Relaxed structures from a DFT study of HCHO adsorbed on Hf/N-terminated HfN(100)

They can include metastable forms and reference structures, such as a clean host or a free molecule. Learned potentials proposed many of the starting structures, and made any amorphous part.

A slab (CH2Hf40N40O), relaxed in rev-vdW-DF2 with the first 40 atoms held:
84
Lattice="10.1277 0 0 0 10.1277 0 0 0 22.5" pbc="T T F"
N 0.01 0 6
Hf 5.074 0 6
N 3.048 1.013 6
Hf 8.112 1.013 6
Hf 1.023 2.026 6
N 6.087 2.026 6
Hf 4.061 3.038 6
N 9.125 3.038 6
N 2.035 4.051 6
Hf 7.099 4.051 6
Hf 0.01 5.064 6
N 5.074 5.064 6
Hf 3.048 6.077 6
N 8.112 6.077 6
N 1.023 7.089 6
Hf 6.087 7.089 6
N 4.061 8.102 6
Hf 9.125 8.102 6
Hf 2.035 9.115 6
N 7.099 9.115 6
Hf 0.01 0 8.265
N 5.074 0 8.265
Hf 3.048 1.013 8.265
N 8.112 1.013 8.265
N 1.023 2.026 8.265
Hf 6.087 2.026 8.265
N 4.061 3.038 8.265
Hf 9.125 3.038 8.265
Hf 2.035 4.051 8.265
N 7.099 4.051 8.265
N 0.01 5.064 8.265
Hf 5.074 5.064 8.265
N 3.048 6.077 8.265
Hf 8.112 6.077 8.265
Hf 1.023 7.089 8.265
N 6.087 7.089 8.265
Hf 4.061 8.102 8.265
N 9.125 8.102 8.265
N 2.035 9.115 8.265
Hf 7.099 9.115 8.265
Hf 8.112 1.022 10.528
Hf 1.024 2.016 10.528
Hf 4.075 3.057 10.526
Hf 7.078 4.062 10.526
Hf 0.01 5.059 10.522
Hf 3.082 6.088 10.513
Hf 6.052 7.079 10.513
Hf 9.124 8.108 10.522
Hf 2.057 9.104 10.531
N 0.015 10.123 10.548
Hf 5.059 10.109 10.53
N 3.051 1.019 10.57
N 6.084 2.022 10.566
N 9.119 3.043 10.554
N 2.041 4.056 10.559
N 5.072 5.067 10.613
N 8.103 6.082 10.558
N 1.032 7.085 10.561
N 4.064 8.095 10.589
N 7.094 9.109 10.562
Hf 0.007 0.002 12.705
Hf 3.04 1.013 12.719
Hf 6.094 2.019 12.713
Hf 9.129 3.034 12.707
Hf 2.015 4.044 12.699
N 2.997 6.067 12.719
Hf 8.129 6.082 12.697
Hf 1.01 7.09 12.703
N 6.136 7.109 12.719
Hf 7.115 9.123 12.704
N 4.056 3.042 12.836
N 7.097 4.056 12.836
N 8.11 1.018 12.859
N 1.026 2.021 12.861
N 0.012 5.062 12.851
Hf 4.062 8.1 12.936
N 9.121 8.103 12.851
N 2.041 9.105 12.858
N 5.078 10.121 12.855
Hf 5.068 5.078 13.018
O 4.836 5.771 14.831
C 4.385 7.136 15.067
H 3.479 7.081 15.706
H 5.154 7.636 15.693

A slab (CH2Hf40N40O), relaxed in rev-vdW-DF2 with the first 40 atoms held:
84
Lattice="10.1277 0 0 0 10.1277 0 0 0 22.5" pbc="T T F"
N 0.01 0 6
Hf 5.074 0 6
N 3.048 1.013 6
Hf 8.112 1.013 6
Hf 1.023 2.026 6
N 6.087 2.026 6
Hf 4.061 3.038 6
N 9.125 3.038 6
N 2.035 4.051 6
Hf 7.099 4.051 6
Hf 0.01 5.064 6
N 5.074 5.064 6
Hf 3.048 6.077 6
N 8.112 6.077 6
N 1.023 7.089 6
Hf 6.087 7.089 6
N 4.061 8.102 6
Hf 9.125 8.102 6
Hf 2.035 9.115 6
N 7.099 9.115 6
Hf 0.01 0 8.265
N 5.074 0 8.265
Hf 3.048 1.013 8.265
N 8.112 1.013 8.265
N 1.023 2.026 8.265
Hf 6.087 2.026 8.265
N 4.061 3.038 8.265
Hf 9.125 3.038 8.265
Hf 2.035 4.051 8.265
N 7.099 4.051 8.265
N 0.01 5.064 8.265
Hf 5.074 5.064 8.265
N 3.048 6.077 8.265
Hf 8.112 6.077 8.265
Hf 1.023 7.089 8.265
N 6.087 7.089 8.265
Hf 4.061 8.102 8.265
N 9.125 8.102 8.265
N 2.035 9.115 8.265
Hf 7.099 9.115 8.265
Hf 8.099 0.993 10.526
Hf 1.022 2.034 10.528
Hf 4.061 3.029 10.528
N 2.031 4.056 10.548
Hf 7.114 4.07 10.53
Hf 10.117 5.074 10.531
Hf 3.05 6.07 10.522
Hf 6.121 7.1 10.514
Hf 9.092 8.091 10.513
Hf 2.036 9.12 10.522
Hf 5.096 10.117 10.526
N 3.055 1.008 10.554
N 6.09 2.029 10.566
N 9.123 3.032 10.57
N 5.08 5.069 10.563
N 8.11 6.083 10.588
N 1.014 7.093 10.562
N 4.07 8.097 10.559
N 7.101 9.112 10.614
N 0.005 10.122 10.56
Hf 0.032 0.007 12.699
Hf 3.045 1.017 12.707
Hf 6.08 2.033 12.713
Hf 9.134 3.037 12.719
Hf 2.038 4.048 12.705
Hf 5.059 5.056 12.704
Hf 1.036 7.088 12.702
N 6.037 7.069 12.719
Hf 4.044 8.096 12.697
N 9.178 8.111 12.719
N 8.118 1.008 12.836
N 3.053 6.075 12.85
N 5.078 10.122 12.836
N 1.021 2.029 12.862
N 4.064 3.032 12.86
N 7.097 4.058 12.856
N 0.005 5.074 12.858
Hf 8.112 6.078 12.936
N 2.034 9.116 12.851
Hf 7.106 9.1 13.018
O 7.339 8.403 14.829
C 7.793 7.04 15.068
H 7.029 6.542 15.702
H 8.704 7.1 15.7
